Relaxed structures from a DFT study of Mn on Ga's site at the Ga core of the 90° Shockley partial in GaAs (F-43m)

They can include metastable forms and reference structures, such as a clean host or a free molecule. Learned potentials proposed many of the starting structures, and made any amorphous part.

The defect in the dipole's cell (As288Ga287Mn, net moment 4 μB), relaxed in r2SCAN:
576
Lattice="19.6274 -19.6999 0.0151 21.968 19.6999 -0.0305 0 0 16.0337" pbc="T T T"
As 20.439 -16.826 0.014
Ga 22.731 -15.997 0.016
As 15.682 -13.533 0.013
As 22.627 -13.539 0.01
Ga 18.004 -12.711 0.014
Ga 24.908 -12.678 0.004
As 10.981 -10.252 0.024
As 17.971 -10.251 0.009
As 24.879 -10.234 0.001
Ga 20.291 -9.435 0.007
As 20.325 -6.976 0.005
As 27.201 -6.985 0
Ga 22.642 -6.152 0.002
Ga 29.505 -6.199 0.019
Ga 8.61 -6.104 0.02
Ga 15.703 -6.141 0.001
As 36.23 -3.795 -0.011
As 15.825 -3.684 -0.002
As 22.763 -3.691 -0.001
As 29.562 -3.741 0.013
As 8.53 -3.643 0.02
Ga 3.823 -2.863 0.019
Ga 18.184 -2.871 -0.002
Ga 25.082 -2.86 -0.007
As 18.514 -0.425 0.002
Ga 1.122 0.417 0.025
As 35.446 2.827 0.006
As 21.131 2.87 -0.005
Ga 16.588 3.716 -0.007
Ga 23.463 3.71 -0.007
Ga 37.76 3.71 -0.009
As 30.6 6.107 0.032
As 16.685 6.161 0.003
As 23.577 6.165 -0.002
Ga 18.983 6.975 -0.003
Ga 25.908 6.98 0.003
Ga 32.938 6.959 0.002
As 12.134 9.413 -0.012
As 19.015 9.427 0.003
As 25.949 9.442 0
Ga 14.429 10.205 0.026
Ga 21.313 10.259 -0.005
Ga 28.276 10.269 0.013
As 21.282 12.717 -0.008
As 28.258 12.735 -0.003
Ga 16.689 13.463 -0.008
Ga 23.586 13.544 -0.01
As 23.483 16 -0.019
Ga 18.852 16.798 -0.018
As 3.47 -0.413 0.084
Ga 8.061 0.43 0.062
Ga 13.804 0.555 0.114
Ga 30.584 3.621 0.086
As 14.405 12.644 0.069
Ga 31.873 -3.015 0.216
As 32.43 -0.626 0.726
Mn 11.522 0.576 1.432
As 34.724 -0.616 1.743
As 12.225 -3.572 1.869
As 28.79 -0.473 1.948
Ga 24.32 0.429 1.931
As 10.916 2.95 1.947
Ga 8.703 7.019 1.949
As 16.986 -16.817 2.013
Ga 19.292 -15.986 2.018
As 19.173 -13.534 2.014
As 26.048 -13.504 1.991
Ga 14.473 -12.745 2.018
Ga 21.479 -12.716 2.012
As 14.468 -10.264 2.012
As 21.441 -10.26 2.008
As 28.304 -10.25 1.99
Ga 30.615 -9.506 2.002
Ga 9.816 -9.389 2.032
Ga 16.802 -9.434 2.015
Ga 23.742 -9.432 2.008
As 30.606 -7.079 2.008
As 16.841 -6.966 2.018
As 23.77 -6.979 2.005
As 9.829 -6.899 2.022
Ga 19.178 -6.153 2.01
Ga 26.073 -6.171 2.001
Ga 12.176 -6.052 1.952
As 5.044 -3.66 2.03
As 19.303 -3.693 2.013
As 26.166 -3.714 1.997
Ga 35.107 -3.036 2.009
Ga 21.64 -2.858 1.999
Ga 28.47 -2.93 2.013
Ga 14.651 -2.813 1.974
As 15.087 -0.383 2.022
As 21.965 -0.41 1.981
Ga 17.417 0.412 2.003
Ga 39.279 0.431 1.973
As 4.248 2.871 2.003
As 17.686 2.864 1.997
As 24.63 2.875 1.986
Ga 34.156 3.575 2.01
Ga 19.997 3.694 1.997
Ga 27.003 3.672 1.997
Ga 6.501 3.754 1.97
Ga 13.166 3.797 1.99
As 20.116 6.15 2.001
As 27.084 6.141 2.001
As 34.101 6.074 1.997
As 13.261 6.222 2.003
Ga 29.433 6.946 2.042
Ga 15.562 6.975 2.01
Ga 22.426 6.986 2.001
As 15.577 9.413 2.026
As 22.469 9.445 2.001
As 29.462 9.432 2.016
Ga 17.866 10.236 2.008
Ga 24.786 10.274 2.002
As 17.832 12.685 2.007
As 24.767 12.736 1.997
Ga 20.117 13.522 1.997
Ga 27.088 13.577 2.004
As 20.009 15.976 1.985
Ga 22.29 16.816 1.982
As 21.967 19.273 1.986
Ga 32.891 -6.303 2.115
Ga 7.371 -2.781 2.068
Ga 4.694 0.426 2.059
As 31.707 2.774 2.139
As 32.855 -3.871 2.24
As 7.099 -0.321 2.188
Ga 31.034 0.399 2.454
As 11.741 -0.392 3.744
As 38.08 -0.43 3.915
Ga 27.643 0.408 3.902
Ga 35.696 0.415 3.881
Ga 9.846 3.85 3.946
As 20.444 -16.825 4.019
Ga 22.737 -15.997 4.024
As 15.678 -13.545 4.016
As 22.621 -13.546 4.016
Ga 18.002 -12.72 4.015
Ga 24.912 -12.721 4.01
As 10.981 -10.263 4.029
As 17.973 -10.261 4.013
As 24.865 -10.274 4.009
Ga 27.159 -9.473 4
Ga 13.306 -9.391 4.008
Ga 20.292 -9.442 4.011
As 20.329 -6.984 4.008
As 27.158 -7.04 4.006
As 13.324 -6.904 3.989
Ga 29.467 -6.333 4.012
Ga 22.641 -6.153 4.006
Ga 15.678 -6.108 4.017
Ga 8.674 -6.004 4.034
As 29.461 -3.917 4.001
As 36.239 -3.768 4.032
As 22.759 -3.697 4
As 15.769 -3.64 4.019
As 8.703 -3.5 4.044
Ga 3.794 -2.874 4.019
Ga 18.15 -2.851 4.01
Ga 25.073 -2.873 3.996
Ga 11.196 -2.767 3.956
As 3.468 -0.418 4.009
As 18.479 -0.405 4.044
As 25.344 -0.42 3.97
Ga 1.144 0.421 3.991
Ga 20.84 0.421 4.004
As 28.145 2.831 4.024
As 14.27 2.867 3.969
As 21.138 2.871 3.996
As 35.417 2.857 3.997
As 7.575 3.006 4.003
Ga 16.564 3.68 4.003
Ga 23.473 3.703 3.991
Ga 37.757 3.698 3.979
As 16.674 6.135 4.012
As 23.588 6.164 3.999
As 9.833 6.269 3.962
Ga 32.94 6.945 4.01
Ga 12.133 7.02 4.003
Ga 18.973 6.959 4.006
Ga 25.92 6.988 4.002
As 12.129 9.447 4.01
As 19.009 9.412 4.007
As 25.967 9.458 4.002
Ga 14.438 10.194 4.038
Ga 21.306 10.251 4.005
Ga 28.299 10.301 4.012
As 21.274 12.707 4.001
As 28.307 12.784 4.003
Ga 16.689 13.481 4.019
Ga 23.576 13.534 3.998
As 23.463 15.989 3.988
Ga 18.854 16.817 3.981
Ga 14.02 0.395 4.076
Ga 30.567 3.613 4.134
As 30.594 6.099 4.075
As 14.423 12.624 4.079
Ga 31.67 -3.042 4.244
Ga 8.095 0.619 4.306
As 31.154 -0.638 4.771
Ga 10.313 0.601 5.393
As 28.85 -0.62 5.761
As 34.781 -0.48 5.929
Ga 39.257 0.418 5.928
As 10.928 2.939 5.916
As 16.961 -16.827 6.017
Ga 19.274 -15.999 6.021
As 19.162 -13.543 6.022
As 26.04 -13.5 6.031
Ga 14.511 -12.705 6.021
Ga 21.47 -12.725 6.02
As 21.432 -10.268 6.018
As 14.487 -10.239 6.008
As 28.303 -10.244 6.01
Ga 30.608 -9.481 6.031
Ga 9.816 -9.397 6.034
Ga 16.818 -9.425 6.014
Ga 23.733 -9.442 6.01
As 30.604 -7.051 6.039
As 16.855 -6.965 6.006
As 23.755 -6.992 6.012
As 9.829 -6.909 6.034
Ga 19.188 -6.152 6.009
Ga 26.059 -6.199 6.01
Ga 12.18 -6.072 6.023
As 26.127 -3.752 6.009
As 5 -3.7 6.019
As 19.314 -3.696 6
As 12.237 -3.595 6.029
Ga 28.426 -3.024 5.985
Ga 21.648 -2.862 6.003
Ga 35.081 -2.944 6.019
Ga 7.306 -2.812 6.02
As 21.97 -0.414 6.001
Ga 24.292 0.44 5.989
As 4.231 2.876 6.02
As 17.69 2.862 6.008
As 24.611 2.884 6.004
Ga 13.219 3.72 5.979
Ga 20.006 3.687 6.001
Ga 26.969 3.7 6
Ga 34.236 3.69 6.04
Ga 6.493 3.758 6.026
As 20.118 6.146 6.008
As 13.252 6.168 5.992
As 27.072 6.16 6.013
As 34.155 6.152 6.013
Ga 8.698 7.021 5.979
Ga 15.549 6.959 6.018
Ga 22.429 6.976 6.004
As 15.573 9.401 6.039
As 22.467 9.434 6.007
As 29.455 9.448 6.025
Ga 17.867 10.22 6.012
Ga 24.782 10.257 6.006
As 17.84 12.667 6.011
As 24.751 12.716 6.001
Ga 20.118 13.529 6.003
Ga 27.067 13.546 6
As 20.009 15.987 5.99
Ga 22.293 16.825 5.991
As 21.984 19.285 5.962
Ga 32.899 -6.29 6.093
Ga 14.641 -2.788 6.056
As 6.752 -0.401 6.094
Ga 4.474 0.413 6.06
Ga 17.329 0.416 6.069
Ga 29.417 6.972 6.05
As 32.869 -3.856 6.173
As 14.947 -0.338 6.197
As 31.907 2.825 6.153
Ga 32.553 0.443 6.461
As 10.179 -0.395 7.673
Ga 10.816 -2.782 7.921
As 25.499 -0.417 7.932
Ga 27.893 0.421 7.896
Ga 35.936 0.39 7.885
Ga 9.868 3.777 7.936
As 20.428 -16.827 8.03
Ga 22.717 -15.996 8.03
As 15.682 -13.535 8.029
As 22.62 -13.539 8.027
Ga 18.004 -12.713 8.029
Ga 24.9 -12.675 8.019
As 10.981 -10.256 8.041
As 17.972 -10.253 8.023
As 24.876 -10.231 8.018
Ga 13.318 -9.428 8.02
Ga 20.291 -9.435 8.022
Ga 27.177 -9.425 8.011
As 13.363 -6.959 7.999
As 20.326 -6.976 8.019
As 27.199 -6.979 8.019
Ga 22.642 -6.15 8.017
Ga 29.505 -6.198 8.036
Ga 8.596 -6.119 8.037
Ga 15.708 -6.146 8.016
As 36.231 -3.794 8.007
As 8.504 -3.663 8.038
As 15.837 -3.691 8.007
As 22.763 -3.689 8.012
As 29.562 -3.74 8.029
Ga 3.811 -2.867 8.035
Ga 18.195 -2.871 8.013
Ga 25.081 -2.859 8.007
As 18.544 -0.427 8.009
As 38.235 -0.436 7.969
Ga 1.105 0.414 8.041
Ga 20.858 0.422 7.996
As 35.447 2.826 8.023
As 7.625 2.881 8.005
As 21.138 2.872 8.01
As 28.18 2.859 7.982
As 14.358 3.004 8.007
Ga 23.467 3.71 8.009
Ga 37.76 3.708 8.007
Ga 16.639 3.752 8.013
As 30.599 6.105 8.049
As 9.835 6.211 7.969
As 16.709 6.187 8.021
As 23.578 6.164 8.014
Ga 12.133 6.983 7.994
Ga 19.001 6.992 8.014
Ga 25.908 6.977 8.019
Ga 32.938 6.957 8.019
As 12.131 9.414 8.005
As 19.022 9.438 8.02
As 25.945 9.437 8.017
Ga 14.428 10.205 8.043
Ga 21.319 10.265 8.012
Ga 28.271 10.261 8.029
As 21.281 12.72 8.009
As 28.247 12.724 8.014
Ga 16.689 13.464 8.009
Ga 23.584 13.543 8.007
As 23.474 15.998 7.998
Ga 18.853 16.799 7.999
As 3.444 -0.418 8.096
Ga 7.892 0.399 8.085
Ga 30.583 3.621 8.103
As 14.405 12.645 8.086
Ga 31.874 -3.015 8.233
Ga 13.888 0.621 8.264
As 32.432 -0.625 8.743
Ga 11.65 0.612 9.307
As 34.726 -0.616 9.76
As 12.248 -3.578 9.869
Ga 24.328 0.429 9.947
As 10.967 2.931 9.918
As 16.984 -16.818 10.033
Ga 19.289 -15.987 10.037
As 19.171 -13.534 10.032
As 26.04 -13.501 10.006
Ga 14.475 -12.751 10.036
Ga 21.476 -12.715 10.03
As 14.471 -10.272 10.029
As 21.439 -10.26 10.025
As 28.301 -10.25 10.007
Ga 30.612 -9.505 10.018
Ga 9.818 -9.391 10.049
Ga 16.806 -9.44 10.031
Ga 23.74 -9.43 10.025
As 30.605 -7.078 10.025
As 16.847 -6.974 10.031
As 23.768 -6.977 10.022
As 9.832 -6.9 10.035
Ga 19.182 -6.156 10.026
Ga 26.071 -6.167 10.019
Ga 12.183 -6.059 9.961
As 5.026 -3.672 10.047
As 19.313 -3.696 10.027
As 26.164 -3.71 10.014
Ga 35.107 -3.036 10.027
Ga 21.647 -2.858 10.015
Ga 28.469 -2.929 10.03
Ga 14.689 -2.813 9.986
As 28.787 -0.472 9.965
As 15.218 -0.402 10.047
As 21.977 -0.409 9.995
Ga 17.505 0.411 10.033
Ga 39.281 0.43 9.996
As 4.232 2.871 10.018
As 17.714 2.868 10.016
As 24.632 2.876 10.004
Ga 34.156 3.573 10.027
Ga 20.016 3.699 10.018
Ga 27.004 3.673 10.015
Ga 6.483 3.758 9.976
Ga 13.207 3.82 9.983
As 27.085 6.141 10.018
As 34.101 6.072 10.014
As 13.267 6.239 10.017
As 20.125 6.154 10.019
Ga 8.696 7.02 9.963
Ga 15.571 6.984 10.025
Ga 22.432 6.988 10.019
As 15.58 9.42 10.042
As 22.471 9.446 10.019
As 29.462 9.432 10.033
Ga 17.869 10.24 10.025
Ga 24.785 10.272 10.02
As 17.833 12.688 10.025
As 24.761 12.732 10.015
Ga 20.118 13.524 10.015
Ga 27.08 13.568 10.021
As 20.008 15.978 10.004
Ga 22.289 16.817 10.002
As 21.97 19.274 10.014
Ga 32.89 -6.303 10.133
Ga 7.346 -2.797 10.084
Ga 4.636 0.422 10.086
Ga 29.434 6.945 10.059
As 7.009 -0.346 10.218
As 31.706 2.773 10.156
As 32.855 -3.871 10.257
Ga 31.032 0.399 10.47
As 11.785 -0.375 11.609
Ga 11.201 -2.759 11.928
As 38.08 -0.43 11.936
Ga 27.643 0.408 11.921
Ga 35.696 0.415 11.899
Ga 9.845 3.815 11.938
As 20.444 -16.825 12.041
Ga 22.736 -15.996 12.044
As 15.678 -13.546 12.036
As 22.619 -13.545 12.035
Ga 18.002 -12.72 12.035
Ga 24.909 -12.719 12.027
As 10.982 -10.263 12.046
As 17.973 -10.262 12.032
As 24.864 -10.272 12.026
Ga 27.157 -9.472 12.016
Ga 13.308 -9.396 12.023
Ga 20.292 -9.442 12.03
As 20.329 -6.984 12.027
As 27.156 -7.038 12.022
As 13.331 -6.91 11.997
Ga 29.466 -6.332 12.029
Ga 22.641 -6.152 12.025
Ga 15.688 -6.12 12.03
Ga 8.679 -6.001 12.045
As 29.459 -3.916 12.018
As 15.791 -3.656 12.03
As 22.76 -3.696 12.019
As 8.708 -3.493 12.049
Ga 3.794 -2.875 12.042
Ga 18.169 -2.855 12.026
Ga 25.073 -2.871 12.016
As 25.344 -0.417 11.991
Ga 1.145 0.421 12.028
Ga 14.071 0.398 12.027
Ga 20.877 0.421 12.032
As 28.145 2.832 12.042
As 14.281 2.871 11.97
As 21.147 2.873 12.02
As 35.417 2.857 12.016
As 7.564 3.005 12.003
Ga 16.574 3.683 12.012
Ga 23.48 3.705 12.013
Ga 37.757 3.697 11.999
As 16.678 6.138 12.026
As 9.839 6.244 11.957
As 23.592 6.166 12.018
Ga 32.94 6.944 12.028
Ga 12.131 7.021 12.016
Ga 18.976 6.961 12.021
Ga 25.922 6.99 12.02
As 12.126 9.447 12.026
As 19.01 9.414 12.024
As 25.969 9.46 12.02
Ga 21.307 10.252 12.023
Ga 28.301 10.303 12.029
As 21.274 12.707 12.019
As 28.31 12.787 12.018
Ga 16.689 13.481 12.037
Ga 23.576 13.535 12.016
As 23.463 15.989 12.008
Ga 18.854 16.817 12
As 36.239 -3.768 12.05
As 3.469 -0.418 12.061
As 18.532 -0.412 12.073
As 30.595 6.099 12.092
Ga 14.437 10.193 12.055
As 14.423 12.623 12.096
Ga 30.567 3.613 12.151
Ga 31.669 -3.043 12.261
Ga 8.062 0.614 12.273
As 31.153 -0.638 12.788
Ga 10.317 0.621 13.236
As 28.85 -0.62 13.779
As 34.778 -0.48 13.946
As 10.915 2.933 13.919
As 16.963 -16.826 14.037
Ga 19.277 -15.998 14.042
As 19.163 -13.543 14.042
As 26.045 -13.499 14.045
Ga 14.51 -12.703 14.039
Ga 21.471 -12.724 14.041
As 21.432 -10.268 14.037
As 28.306 -10.251 14.019
As 14.486 -10.236 14.027
Ga 30.609 -9.482 14.048
Ga 9.819 -9.393 14.049
Ga 16.818 -9.425 14.034
Ga 23.733 -9.443 14.029
As 16.855 -6.966 14.027
As 23.755 -6.992 14.03
As 9.833 -6.902 14.047
Ga 19.188 -6.153 14.03
Ga 26.059 -6.199 14.028
Ga 12.185 -6.067 14.021
As 26.126 -3.753 14.028
As 5.016 -3.691 14.036
As 19.315 -3.697 14.025
As 12.248 -3.585 14.01
Ga 28.425 -3.025 14.003
Ga 21.65 -2.863 14.026
Ga 35.08 -2.944 14.037
Ga 7.328 -2.805 14.038
As 21.979 -0.415 14.035
Ga 24.298 0.441 14.016
Ga 39.256 0.419 13.95
As 4.243 2.878 14.037
As 17.681 2.863 14.025
As 24.614 2.885 14.026
Ga 13.202 3.717 13.97
Ga 20.001 3.688 14.021
Ga 26.971 3.701 14.019
Ga 6.505 3.761 14.039
As 20.116 6.146 14.026
As 13.248 6.166 14.004
As 27.074 6.162 14.032
As 34.155 6.153 14.031
Ga 8.706 7.012 13.98
Ga 15.546 6.955 14.031
Ga 22.428 6.977 14.022
As 22.468 9.436 14.024
As 29.457 9.452 14.042
Ga 17.866 10.218 14.029
Ga 24.784 10.261 14.024
As 17.84 12.665 14.028
As 24.758 12.721 14.018
Ga 20.118 13.528 14.021
Ga 27.075 13.554 14.017
As 20.01 15.987 14.009
Ga 22.294 16.825 14.011
As 21.982 19.285 13.99
As 30.603 -7.052 14.056
Ga 32.899 -6.291 14.11
Ga 14.654 -2.811 14.054
As 6.825 -0.387 14.144
Ga 4.524 0.419 14.096
Ga 17.348 0.417 14.068
Ga 34.235 3.691 14.057
Ga 29.418 6.975 14.068
As 15.572 9.398 14.055
As 32.868 -3.857 14.19
As 14.963 -0.363 14.152
As 31.907 2.825 14.17
Ga 32.551 0.444 14.477
As 10.407 -0.365 15.532
Ga 10.853 -2.77 15.915
Ga 27.896 0.42 15.915
Ga 35.932 0.391 15.901
Ga 13.315 -9.417 16.035
Ga 27.181 -9.432 16.024
As 13.355 -6.945 16.014
As 25.502 -0.418 15.955
As 38.228 -0.437 15.986
Ga 20.839 0.422 16.02
As 7.642 2.892 16.02
As 28.182 2.859 16
As 14.281 2.967 16.02
Ga 9.88 3.793 15.967
As 9.839 6.223 15.977
Ga 12.138 6.981 16.012
